Relaxed structures from a DFT study of Ni substituting for Al at the asymmetric 35.4° grain boundary (1 -4 1)/(-11 -4 5) (Σ27) in CsCl-type NiAl

They can include metastable forms and reference structures, such as a clean host or a free molecule. Learned potentials proposed many of the starting structures, and made any amorphous part.

A form of the boundary (Al123Ni155), relaxed in r2SCAN:
278
Lattice="9.498 0 -0.0022 -4.3173 10.99 -0.0003 -0.147 4.7131 31.4082" pbc="T T T"
Al 0.834 1.842 0.02
Ni 5.587 1.847 0.012
Ni -2.159 5.495 0
Al 2.59 5.495 0
Ni 2.999 0.824 0.689
Al 7.772 0.809 0.722
Al -0.023 4.473 0.701
Ni 4.731 4.491 0.665
Ni -2.988 8.117 0.654
Al 1.753 8.141 0.651
Ni 2.143 3.471 1.35
Al -0.832 7.102 1.345
Ni 3.911 7.105 1.309
Ni -3.891 10.784 1.341
Al 6.878 3.492 1.356
Al 0.853 10.8 1.355
Ni 1.303 6.088 2.013
Al 6.057 6.089 2.005
Ni 3.032 9.749 2.021
Al -1.706 9.767 2
Ni -0.501 2.486 2.058
Al 4.291 2.452 2.081
Ni 6.416 1.503 2.604
Al 5.223 8.761 2.633
Al 1.639 1.433 2.685
Ni -1.309 5.046 2.747
Al 3.451 5.08 2.699
Ni 0.494 8.754 2.656
Ni -2.111 7.68 3.307
Al 2.62 7.674 3.309
Al 0.85 4.106 3.381
Ni 5.613 4.121 3.398
Ni -0.519 11.418 3.401
Ni 4.22 11.451 3.408
Ni 2.909 3.068 3.976
Ni 4.775 6.667 4.001
Ni -3.033 10.441 3.966
Al 0.029 6.698 4.067
Al 1.826 10.593 4.053
Al 7.673 2.856 4.217
Ni 3.962 9.227 4.545
Ni 0.434 2.132 4.631
Al -0.782 9.286 4.622
Ni 5.092 2.1 4.667
Al 6.922 5.678 4.746
Ni 2.165 5.692 4.755
Ni 1.456 8.389 5.233
Al 6.116 8.352 5.256
Al 4.225 4.494 5.441
Ni -0.404 4.606 5.386
Al 2.542 1.343 5.682
Al 4.913 11.19 5.801
Ni 0.253 11.03 5.879
Ni -1.343 7.3 5.994
Al 3.548 7.281 6.044
Ni 1.671 3.564 6.109
Ni 6.351 3.78 6.097
Ni -2.147 10.124 6.302
Ni 2.725 10.262 6.27
Al 6.501 1.512 6.457
Al 0.868 6.529 6.78
Ni 5.846 6.507 6.835
Ni 8.821 2.521 7.003
Ni 4.186 2.542 7.124
Ni 0.04 8.959 7.129
Ni 4.833 9.078 7.061
Ni 2.856 5.18 7.237
Al 7.831 4.958 7.378
Ni -3.519 11.202 7.917
Ni 1.218 10.984 8.036
Al 2.464 8.876 8.059
Al 5.078 4.687 8.249
Ni -2.231 8.976 8.226
Al 1.717 2.521 8.314
Ni 0.529 4.667 8.3
Ni -0.968 6.955 8.393
Ni 3.898 6.991 8.44
Al 3.59 11.478 8.544
Ni 6.413 2.645 8.583
Ni -1.174 11.446 8.564
Ni 1.324 7.16 9.192
Al 6.069 7.274 9.275
Al -0.012 9.292 9.398
Ni 4.735 9.389 9.356
Al 8.593 3.107 9.526
Ni 3.802 3.054 9.604
Al 2.578 5.176 9.562
Ni 7.195 5.16 9.651
Al 0.768 12.049 10.011
Ni -4.004 12.031 10.076
Al -2.622 10.009 10.248
Ni 2.204 10.047 10.226
Al -0.092 5.746 10.527
Ni -1.456 7.834 10.619
Al 3.264 7.846 10.562
Ni 1.207 3.529 10.733
Ni 4.684 5.707 10.662
Al 5.917 3.565 10.835
Al -1.782 12.474 10.992
Ni 2.982 12.51 10.973
Al 4.272 10.431 11.427
Ni 0.851 8.28 11.514
Ni -0.501 10.428 11.462
Ni 5.539 8.29 11.618
Ni 2.058 6.103 11.754
Al 6.8 6.159 11.817
Al 3.359 4.031 11.925
Ni 8.129 4.048 11.891
Al -0.083 1.986 12.214
Ni 4.656 1.956 12.24
Al 1.676 10.855 12.448
Ni -3.057 10.906 12.495
Al -1.768 8.781 12.743
Ni -0.505 6.643 12.837
Ni 2.986 8.824 12.75
Al 4.217 6.654 12.907
Al 0.761 4.52 13.035
Ni 5.482 4.523 13.089
Ni 2.075 2.442 13.303
Al 6.831 2.446 13.281
Al -0.933 11.363 13.644
Ni 3.816 11.37 13.626
Ni 0.395 9.271 13.808
Al 1.633 7.161 13.938
Al 5.118 9.265 13.854
Ni 6.377 7.148 14.031
Ni 2.902 5.013 14.187
Al 7.68 5.026 14.178
Ni 8.965 2.923 14.418
Al 4.216 2.923 14.467
Al -3.525 11.829 14.737
Ni 1.251 11.839 14.701
Ni -2.228 9.725 14.977
Al 2.538 9.738 14.977
Al -0.929 7.613 15.121
Ni 3.789 7.618 15.166
Ni 0.338 5.499 15.266
Al 5.071 5.502 15.348
Ni 6.393 3.405 15.526
Al 1.631 3.388 15.555
Ni -1.366 12.294 15.882
Al 3.395 12.311 15.854
Al -0.045 10.198 16.061
Ni 4.689 10.2 16.143
Ni 1.237 8.081 16.242
Al 5.955 8.086 16.288
Al 2.488 5.961 16.431
Ni 7.255 5.974 16.432
Ni 3.776 3.861 16.708
Al 8.551 3.871 16.671
Al 0.81 12.776 16.941
Ni -3.939 12.777 16.991
Al -2.653 10.673 17.231
Ni 2.125 10.686 17.222
Ni -1.351 8.551 17.378
Al 3.394 8.538 17.471
Al -0.091 6.434 17.555
Ni 4.632 6.429 17.601
Ni 1.21 4.33 17.782
Al 5.959 4.337 17.765
Al -1.805 13.253 18.128
Ni 2.952 13.257 18.106
Ni -0.455 11.176 18.32
Al 4.265 11.18 18.373
Al 0.81 9.045 18.502
Ni 5.531 9.056 18.571
Ni 2.04 6.876 18.658
Al 6.794 6.918 18.666
Ni 8.083 4.794 18.913
Al 3.35 4.844 18.961
Ni 0.37 13.743 19.169
Al 5.109 13.713 19.195
Ni -3.102 11.651 19.518
Al 1.667 11.668 19.484
Al -1.774 9.54 19.592
Ni 2.968 9.597 19.655
Ni -0.513 7.41 19.79
Ni 5.528 5.271 19.947
Ni 4.175 7.42 19.895
Al 0.754 5.269 19.981
Ni 2.044 3.189 20.435
Al 6.808 3.225 20.417
Al -0.891 12.135 20.574
Ni 0.342 9.993 20.747
Ni 3.819 12.17 20.676
Al 1.763 7.853 20.847
Ni 6.483 7.865 20.79
Al 5.119 9.953 20.882
Ni 2.823 5.652 21.182
Al 7.649 5.691 21.161
Ni 9.03 3.668 21.332
Al 4.258 3.651 21.398
Ni -2.168 10.539 21.758
Al 2.448 10.524 21.847
Ni 1.224 12.645 21.805
Al -3.567 12.592 21.883
Al 5.038 6.407 22.011
Ni 0.291 6.311 22.053
Al -1.043 8.426 22.133
Ni 3.702 8.539 22.217
Ni 6.201 4.254 22.844
Ni -1.387 13.055 22.826
Al 1.437 4.221 22.865
Ni 1.129 8.708 22.968
Ni 5.995 8.744 23.016
Ni 4.497 11.032 23.109
Al 3.309 13.179 23.094
Ni 7.257 6.723 23.183
Al -0.052 11.012 23.16
Al 2.563 6.823 23.35
Ni 3.809 4.715 23.373
Ni 8.546 4.498 23.491
Al -2.804 10.742 24.031
Ni 2.17 10.519 24.172
Ni 0.193 6.622 24.348
Ni 4.986 6.741 24.28
Ni 0.841 13.158 24.285
Ni -3.794 13.178 24.406
Ni -0.82 9.192 24.574
Al 4.159 9.171 24.629
Al -1.474 14.187 24.952
Ni 2.301 5.437 25.139
Ni 7.174 5.575 25.107
Ni -1.324 11.919 25.312
Ni 3.356 12.136 25.3
Al 1.478 8.418 25.365
Ni 6.37 8.399 25.415
Ni 4.774 4.669 25.53
Al 0.113 4.509 25.607
Al 2.484 14.357 25.727
Ni 5.431 11.094 26.022
Al 0.801 11.205 25.967
Al -1.09 7.348 26.153
Ni 3.57 7.31 26.176
Al -1.895 10.021 26.663
Ni 2.861 10.007 26.654
Ni -0.065 13.599 26.742
Al 5.809 6.413 26.787
Ni 4.592 13.568 26.778
Ni 1.065 6.472 26.863
Al -2.647 12.843 27.192
Al 4.997 9.001 27.341
Al 3.2 5.106 27.356
Ni 8.06 5.259 27.443
Ni 0.251 9.032 27.407
Ni 2.118 12.631 27.433
Ni 0.806 4.248 28
Ni 5.546 4.282 28.007
Ni -0.586 11.579 28.011
Al 4.177 11.593 28.028
Al 2.407 8.025 28.1
Ni 7.137 8.019 28.101
Al 1.575 10.62 28.709
Ni 6.335 10.653 28.662
Al 3.387 14.266 28.724
Al -0.197 6.938 28.775
Ni 4.532 6.945 28.753
Ni -1.39 14.197 28.805
Al 0.736 13.247 29.328
Al 6.732 5.933 29.409
Ni 1.995 5.95 29.388
Al -1.031 9.61 29.403
Ni 3.723 9.612 29.395
Ni 5.527 13.213 29.351
Al 4.173 4.899 30.054
Ni 8.918 4.915 30.068
Ni 1.115 8.594 30.1
Al 5.859 8.597 30.064
Al -1.852 12.207 30.053
Ni 2.884 12.229 30.059
Ni 0.295 11.208 30.744
Al 5.049 11.227 30.708
Al -2.746 14.89 30.687
Ni 2.027 14.876 30.72
Al 3.274 7.559 30.758
Ni 8.014 7.582 30.755
Ni -0.56 13.852 31.397
Al 4.192 13.858 31.388

A form of the boundary (Al123Ni155), relaxed in r2SCAN:
278
Lattice="9.498 0 0.0008 -4.3173 10.99 0.0014 -0.1541 4.706 31.4093" pbc="T T T"
Al 0.834 1.842 0.02
Ni 5.587 1.848 0.012
Ni -2.159 5.495 0
Al 2.59 5.495 0
Ni 2.999 0.824 0.689
Al 7.772 0.809 0.721
Al -0.023 4.473 0.701
Ni 4.731 4.491 0.665
Ni -2.987 8.117 0.654
Al 1.753 8.141 0.651
Al -0.832 7.102 1.344
Ni 3.911 7.105 1.31
Ni -3.892 10.784 1.341
Ni 2.143 3.47 1.351
Al 6.878 3.492 1.356
Al 0.853 10.8 1.355
Ni 1.303 6.087 2.013
Al 6.058 6.09 2.005
Ni 3.032 9.749 2.021
Al -1.706 9.767 1.999
Ni -0.501 2.486 2.058
Al 4.291 2.452 2.082
Ni 6.417 1.503 2.603
Al 5.224 8.761 2.633
Al 1.639 1.433 2.686
Ni -1.308 5.046 2.747
Al 3.451 5.079 2.7
Ni 0.494 8.754 2.656
Ni -2.11 7.681 3.307
Al 2.62 7.675 3.309
Al 0.85 4.106 3.381
Ni 5.613 4.121 3.397
Ni -0.519 11.418 3.401
Ni 4.22 11.451 3.409
Ni 2.909 3.067 3.978
Ni 4.775 6.666 4.002
Ni -3.033 10.44 3.965
Al 0.03 6.699 4.067
Al 1.826 10.593 4.053
Al 7.673 2.857 4.217
Ni 3.963 9.228 4.544
Ni 0.434 2.132 4.631
Al -0.782 9.287 4.622
Ni 5.092 2.101 4.667
Al 6.922 5.678 4.746
Ni 2.165 5.692 4.755
Ni 1.457 8.389 5.233
Al 6.117 8.351 5.255
Al 4.226 4.495 5.441
Ni -0.404 4.607 5.387
Al 2.54 1.342 5.684
Al 4.914 11.19 5.802
Ni 0.253 11.031 5.879
Ni -1.342 7.301 5.994
Al 3.55 7.282 6.043
Ni 1.67 3.564 6.109
Ni 6.352 3.781 6.096
Ni -2.146 10.122 6.302
Ni 2.726 10.262 6.27
Al 6.503 1.513 6.456
Al 0.87 6.53 6.781
Ni 5.848 6.508 6.835
Ni 8.823 2.522 7.004
Ni 4.187 2.541 7.123
Ni 0.041 8.96 7.129
Ni 4.836 9.077 7.061
Ni 2.858 5.181 7.237
Al 7.831 4.958 7.378
Ni -3.518 11.202 7.917
Ni 1.218 10.986 8.036
Al 2.464 8.877 8.059
Al 5.08 4.688 8.249
Ni -2.229 8.977 8.227
Al 1.719 2.522 8.315
Ni 0.53 4.667 8.299
Ni -0.967 6.956 8.393
Ni 3.899 6.992 8.44
Al 3.591 11.479 8.543
Ni 6.414 2.645 8.583
Ni -1.173 11.447 8.566
Ni 1.324 7.162 9.195
Al 6.07 7.274 9.275
Al -0.011 9.294 9.399
Ni 4.736 9.39 9.355
Al 8.594 3.108 9.526
Ni 3.804 3.056 9.604
Al 2.579 5.177 9.561
Ni 7.197 5.161 9.651
Al 0.769 12.05 10.011
Ni -4.002 12.032 10.075
Al -2.621 10.01 10.248
Ni 2.206 10.048 10.226
Al -0.092 5.746 10.527
Ni -1.455 7.835 10.619
Al 3.266 7.847 10.562
Ni 1.208 3.531 10.733
Ni 4.685 5.707 10.661
Al 5.919 3.565 10.835
Al -1.78 12.476 10.992
Ni 2.983 12.511 10.973
Al 4.274 10.431 11.427
Ni 0.853 8.281 11.514
Ni -0.501 10.43 11.462
Ni 5.541 8.29 11.618
Ni 2.059 6.104 11.753
Al 6.801 6.16 11.817
Al 3.36 4.032 11.925
Ni 8.13 4.049 11.891
Al -0.081 1.987 12.213
Ni 4.657 1.957 12.24
Al 1.678 10.855 12.448
Ni -3.056 10.907 12.496
Al -1.766 8.782 12.743
Ni -0.504 6.644 12.837
Ni 2.988 8.825 12.75
Al 4.218 6.654 12.907
Al 0.763 4.521 13.035
Ni 5.483 4.524 13.089
Ni 2.076 2.443 13.302
Al 6.833 2.447 13.281
Al -0.931 11.364 13.644
Ni 3.818 11.37 13.626
Ni 0.396 9.272 13.808
Al 1.634 7.162 13.937
Al 5.119 9.266 13.854
Ni 6.379 7.149 14.031
Ni 2.903 5.014 14.187
Al 7.681 5.027 14.178
Ni 8.967 2.924 14.418
Al 4.217 2.924 14.467
Al -3.524 11.83 14.737
Ni 1.252 11.839 14.7
Ni -2.227 9.726 14.976
Al 2.54 9.739 14.977
Al -0.927 7.614 15.121
Ni 3.79 7.619 15.166
Ni 0.339 5.501 15.265
Al 5.072 5.503 15.348
Ni 6.394 3.406 15.526
Al 1.632 3.389 15.555
Ni -1.365 12.295 15.882
Al 3.397 12.312 15.853
Al -0.043 10.199 16.061
Ni 4.69 10.201 16.143
Ni 1.239 8.082 16.243
Al 5.956 8.087 16.288
Al 2.49 5.962 16.431
Ni 7.256 5.975 16.432
Ni 3.777 3.862 16.708
Al 8.553 3.872 16.671
Al 0.812 12.777 16.941
Ni -3.938 12.778 16.991
Al -2.652 10.674 17.231
Ni 2.126 10.687 17.222
Ni -1.349 8.552 17.378
Al 3.395 8.539 17.471
Al -0.09 6.435 17.555
Ni 4.633 6.429 17.601
Ni 1.211 4.331 17.783
Al 5.961 4.337 17.765
Al -1.803 13.254 18.127
Ni 2.953 13.258 18.106
Ni -0.454 11.177 18.32
Al 4.267 11.18 18.373
Al 0.811 9.047 18.502
Ni 5.533 9.057 18.571
Ni 2.041 6.877 18.658
Al 6.795 6.919 18.666
Ni 8.085 4.794 18.913
Al 3.352 4.846 18.961
Ni 0.372 13.744 19.169
Al 5.11 13.714 19.195
Ni -3.101 11.652 19.517
Al 1.669 11.669 19.484
Al -1.772 9.541 19.592
Ni 2.97 9.597 19.655
Ni -0.511 7.411 19.79
Ni 5.53 5.271 19.946
Ni 4.177 7.42 19.894
Al 0.756 5.27 19.982
Ni 2.046 3.19 20.435
Al 6.809 3.225 20.417
Al -0.889 12.136 20.574
Ni 0.344 9.994 20.747
Ni 3.821 12.171 20.675
Al 1.764 7.854 20.847
Ni 6.484 7.866 20.79
Al 5.121 9.955 20.881
Ni 2.823 5.653 21.183
Al 7.651 5.691 21.16
Ni 9.031 3.669 21.333
Al 4.26 3.651 21.398
Ni -2.168 10.54 21.757
Al 2.451 10.524 21.847
Ni 1.226 12.645 21.805
Al -3.565 12.593 21.883
Al 5.04 6.407 22.01
Ni 0.293 6.312 22.053
Al -1.041 8.427 22.133
Ni 3.705 8.539 22.213
Ni 6.203 4.254 22.842
Ni -1.385 13.056 22.826
Al 1.438 4.222 22.865
Ni 1.131 8.709 22.968
Ni 5.996 8.745 23.016
Ni 4.499 11.034 23.109
Al 3.311 13.179 23.094
Ni 7.259 6.725 23.181
Al -0.051 11.013 23.16
Ni 3.811 4.715 23.373
Al 2.565 6.824 23.35
Ni 8.547 4.499 23.492
Al -2.802 10.743 24.031
Ni 2.171 10.52 24.172
Ni 0.194 6.624 24.348
Ni 4.988 6.741 24.28
Ni 0.843 13.16 24.285
Ni -3.794 13.179 24.405
Ni -0.819 9.193 24.574
Al 4.16 9.171 24.627
Al -1.473 14.188 24.953
Ni 2.303 5.439 25.139
Ni 7.175 5.579 25.107
Ni -1.322 11.92 25.312
Ni 3.359 12.137 25.299
Al 1.48 8.419 25.365
Ni 6.371 8.4 25.415
Ni 4.776 4.67 25.529
Al 0.115 4.511 25.607
Al 2.489 14.359 25.725
Ni 5.433 11.094 26.022
Al 0.803 11.206 25.967
Al -1.087 7.35 26.153
Ni 3.572 7.312 26.175
Al -1.893 10.023 26.663
Ni 2.864 10.009 26.653
Ni -0.063 13.6 26.742
Al 5.811 6.414 26.787
Ni 4.595 13.569 26.777
Ni 1.067 6.473 26.864
Al -2.644 12.844 27.192
Al 4.999 9.002 27.341
Al 3.203 5.108 27.355
Ni 8.062 5.261 27.443
Ni 0.254 9.035 27.407
Ni 2.12 12.634 27.43
Ni 0.809 4.25 27.999
Ni 5.549 4.283 28.007
Ni -0.584 11.58 28.011
Al 4.179 11.595 28.027
Al 2.409 8.027 28.1
Ni 7.139 8.02 28.102
Al 1.578 10.622 28.708
Ni 6.337 10.655 28.662
Al 3.39 14.268 28.723
Al -0.195 6.941 28.776
Ni 4.535 6.947 28.752
Ni -1.388 14.199 28.805
Al 0.738 13.249 29.327
Al 6.735 5.934 29.409
Ni 1.997 5.952 29.387
Al -1.028 9.612 29.403
Ni 3.726 9.614 29.395
Ni 5.53 13.215 29.351
Al 4.176 4.901 30.054
Ni 8.921 4.917 30.068
Ni 1.118 8.596 30.099
Al 5.861 8.599 30.064
Al -1.849 12.209 30.052
Ni 2.886 12.231 30.058
Ni 0.298 11.21 30.743
Al 5.052 11.228 30.708
Al -2.743 14.892 30.687
Ni 2.03 14.877 30.719
Al 3.276 7.56 30.758
Ni 8.016 7.584 30.755
Ni -0.557 13.854 31.396
Al 4.195 13.859 31.388

A form of the boundary (Al123Ni155), relaxed in r2SCAN:
278
Lattice="9.498 0 -0.0042 -4.3173 10.99 0.0074 -0.0421 4.7246 31.4563" pbc="T T T"
Al 0.839 1.844 0.015
Ni 5.585 1.846 0.014
Al 2.59 5.495 0
Ni 3.003 0.838 0.69
Al 7.77 0.802 0.722
Al -0.019 4.468 0.696
Ni 4.73 4.495 0.672
Ni -2.987 8.122 0.654
Al 1.751 8.135 0.653
Al -0.829 7.097 1.337
Ni 3.904 7.102 1.324
Ni -3.891 10.792 1.34
Ni 2.147 3.473 1.351
Al 6.881 3.487 1.354
Al 0.85 10.797 1.356
Ni 1.311 6.079 2.013
Al 6.058 6.094 2.006
Ni 3.022 9.741 2.031
Al -1.709 9.782 1.989
Ni -0.493 2.479 2.055
Al 4.294 2.465 2.085
Ni 6.412 1.49 2.599
Ni 0.491 8.746 2.65
Al 5.217 8.762 2.629
Al 1.647 1.441 2.69
Ni -1.304 5.035 2.744
Al 3.452 5.071 2.711
Ni -2.105 7.68 3.293
Al 2.6 7.678 3.338
Al 0.869 4.094 3.386
Ni 5.628 4.134 3.39
Ni 4.21 11.448 3.413
Ni -0.509 11.456 3.41
Ni 2.929 3.049 4.027
Al 0.03 6.678 4.046
Ni 4.76 6.669 4.005
Ni -3.055 10.449 3.955
Al 1.818 10.577 4.064
Al 7.674 2.842 4.205
Ni 3.958 9.217 4.545
Ni 0.437 2.123 4.639
Al -0.826 9.347 4.554
Ni 5.139 2.115 4.665
Ni 2.189 5.683 4.769
Al 6.93 5.694 4.753
Al 6.107 8.325 5.229
Ni 1.325 8.361 5.284
Al 4.277 4.532 5.433
Ni -0.422 4.585 5.358
Al 2.499 1.326 5.745
Al 4.878 11.188 5.81
Ni 0.251 11.062 5.901
Ni -1.267 7.359 5.966
Ni 1.647 3.569 6.138
Ni 6.403 3.78 6.109
Al 3.529 7.315 6.076
Ni -2.204 10.075 6.284
Ni 2.709 10.19 6.281
Al 6.54 1.489 6.456
Al 0.895 6.42 6.791
Ni 5.937 6.559 6.884
Ni 8.845 2.531 7.013
Ni 4.208 2.593 7.068
Ni 4.898 9.093 7.079
Al -0.029 9.069 7.201
Ni 2.9 5.129 7.26
Al 7.882 4.994 7.375
Ni -3.485 11.258 7.906
Ni 1.337 11 8.095
Al 5.134 4.704 8.234
Al 2.621 8.944 8.197
Ni -1.096 11.467 8.209
Ni -2.262 8.995 8.276
Al 1.765 2.518 8.392
Ni 0.547 4.657 8.356
Ni -0.931 6.996 8.402
Ni 3.941 6.984 8.434
Ni 6.41 2.617 8.591
Al 3.658 11.515 8.568
Ni 1.334 7.304 9.285
Al 6.094 7.273 9.317
Ni -0.044 9.482 9.442
Ni 4.886 9.456 9.395
Al 8.591 3.105 9.543
Ni 3.831 3.16 9.559
Al 2.575 5.264 9.578
Ni 7.216 5.153 9.65
Al 0.586 12.012 10.019
Ni -3.984 12.064 10.092
Al -2.389 10.214 10.221
Ni 2.211 10.045 10.307
Al -0.075 5.738 10.529
Ni -1.421 7.882 10.617
Al 3.436 7.862 10.565
Ni 1.226 3.543 10.726
Ni 4.72 5.685 10.671
Al 5.936 3.545 10.825
Ni -1.708 12.482 10.935
Ni 2.957 12.501 10.959
Al 0.836 8.344 11.524
Al 4.312 10.458 11.451
Ni 5.627 8.351 11.647
Ni -0.422 10.459 11.63
Ni 2.099 6.188 11.784
Al 6.854 6.191 11.817
Al 3.374 3.984 11.882
Ni 8.147 4.06 11.903
Al -0.042 2.003 12.208
Ni 4.711 1.953 12.272
Ni -3.012 10.943 12.511
Al 1.753 10.917 12.529
Al -1.747 8.811 12.787
Ni 3.009 8.821 12.752
Ni -0.453 6.669 12.866
Al 4.276 6.674 12.909
Al 0.8 4.536 13.029
Ni 5.514 4.533 13.061
Ni 2.116 2.438 13.259
Al 6.869 2.461 13.294
Al -0.898 11.398 13.697
Ni 3.885 11.398 13.676
Ni 0.446 9.286 13.87
Al 5.173 9.3 13.878
Al 1.693 7.156 14.02
Ni 6.421 7.165 14.047
Ni 2.948 5.008 14.158
Al 7.711 5.031 14.181
Ni 9.004 2.938 14.426
Al 4.259 2.934 14.469
Al -3.466 11.853 14.765
Ni 1.305 11.863 14.76
Ni -2.166 9.751 15.031
Al 2.594 9.76 15.013
Al -0.882 7.623 15.147
Ni 3.854 7.633 15.177
Ni 0.369 5.49 15.279
Al 5.112 5.502 15.332
Al 1.68 3.393 15.542
Ni 6.434 3.418 15.534
Ni -1.309 12.313 15.92
Al 3.444 12.338 15.912
Al 0.013 10.228 16.121
Ni 4.755 10.24 16.175
Ni 1.27 8.098 16.277
Al 6.007 8.107 16.307
Al 2.53 5.97 16.441
Ni 7.291 5.979 16.423
Ni 3.82 3.867 16.694
Al 8.591 3.877 16.689
Ni -3.88 12.792 17.027
Al 0.865 12.796 16.985
Al -2.586 10.699 17.273
Ni 2.177 10.722 17.295
Ni -1.297 8.565 17.407
Al 3.432 8.574 17.434
Al -0.048 6.43 17.576
Ni 4.678 6.444 17.584
Ni 1.239 4.332 17.778
Al 6.022 4.332 17.757
Al -1.745 13.269 18.16
Ni 3.009 13.292 18.195
Ni -0.389 11.197 18.393
Al 4.324 11.194 18.425
Al 0.849 9.056 18.545
Ni 5.577 9.061 18.588
Ni 2.115 6.909 18.702
Al 6.871 6.919 18.667
Al 3.371 4.813 18.925
Ni 8.137 4.788 18.943
Al 5.167 13.728 19.246
Ni 0.414 13.777 19.182
Al -1.73 9.539 19.637
Ni -3.022 11.67 19.551
Al 1.75 11.746 19.572
Ni 3.026 9.543 19.67
Ni 5.547 5.272 19.824
Ni -0.502 7.379 19.807
Al 4.289 7.387 19.929
Al 0.813 5.272 20.003
Ni 2.168 3.229 20.494
Ni 6.832 3.248 20.519
Al -0.811 12.186 20.628
Ni 3.899 12.187 20.728
Ni 6.546 7.848 20.837
Ni 0.404 10.045 20.783
Al 1.689 7.868 20.889
Al 5.199 9.993 20.925
Ni 2.913 5.685 21.147
Al 7.513 5.516 21.232
Al 4.539 3.718 21.435
Ni 9.109 3.667 21.362
Ni -2.091 10.577 21.804
Al 2.55 10.466 21.876
Al -3.466 12.626 21.911
Ni 1.293 12.571 21.895
Ni 5.169 6.249 22.012
Ni 0.239 6.274 22.059
Al -0.969 8.457 22.136
Ni 3.791 8.427 22.169
Al 1.467 4.215 22.886
Ni -1.286 13.114 22.863
Ni 1.184 8.746 23.02
Ni 6.055 8.735 23.051
Ni 4.578 11.073 23.098
Al 3.36 13.212 23.062
Ni 6.221 4.263 23.245
Ni 7.387 6.735 23.178
Al -0.009 11.026 23.22
Al 2.504 6.786 23.257
Ni 3.787 4.73 23.359
Ni 8.61 4.472 23.548
Al -2.758 10.737 24.078
Ni 2.225 10.602 24.194
Al 5.154 6.661 24.253
Ni 0.227 6.637 24.374
Ni 0.916 13.138 24.386
Ni -3.72 13.2 24.441
Ni -0.812 9.171 24.57
Al 4.229 9.31 24.663
Al -1.415 14.242 24.998
Ni 2.415 5.54 25.173
Ni 7.329 5.655 25.17
Ni -1.278 11.951 25.345
Ni 3.478 12.161 25.316
Al 1.595 8.416 25.378
Ni 6.391 8.371 25.487
Al 0.246 4.542 25.644
Ni 4.874 4.668 25.553
Al 2.625 14.404 25.709
Al 0.847 11.198 26.021
Ni 5.547 11.145 26.096
Al -0.982 7.405 26.225
Ni 3.8 7.369 26.17
Al -1.805 10.037 26.701
Ni 2.935 10.048 26.685
Ni -0.015 13.615 26.789
Ni 4.687 13.608 26.814
Al 5.95 6.383 26.9
Ni 1.167 6.514 26.909
Al -2.549 12.888 27.249
Al 3.307 5.153 27.39
Ni 0.364 9.061 27.449
Al 5.094 9.052 27.407
Ni 2.196 12.681 27.426
Ni 8.179 5.281 27.499
Ni 0.915 4.282 28.041
Ni 5.634 4.274 28.044
Al 2.525 8.052 28.116
Ni -0.503 11.596 28.064
Al 4.256 11.636 28.068
Ni 7.23 8.05 28.161
Al 1.672 10.659 28.743
Ni 6.429 10.695 28.71
Al -0.092 6.968 28.825
Ni 4.634 6.984 28.804
Al 3.478 14.289 28.763
Ni -1.287 14.24 28.855
Ni 2.102 5.989 29.422
Al -0.934 9.637 29.448
Ni 3.814 9.651 29.441
Al 0.83 13.266 29.369
Ni 5.618 13.252 29.399
Al 6.833 5.949 29.465
Al 4.274 4.933 30.098
Ni 9.016 4.938 30.114
Ni 1.22 8.628 30.13
Al 5.954 8.633 30.117
Al -1.757 12.243 30.1
Ni 2.977 12.257 30.103
Al -2.645 14.928 30.732
Al 3.373 7.595 30.801
Ni 8.111 7.609 30.8
Ni 0.395 11.236 30.782
Al 5.143 11.262 30.758
Ni 2.121 14.893 30.764
Ni -0.461 13.884 31.44
Al 4.286 13.886 31.439
Ni -2.201 10.22 31.456
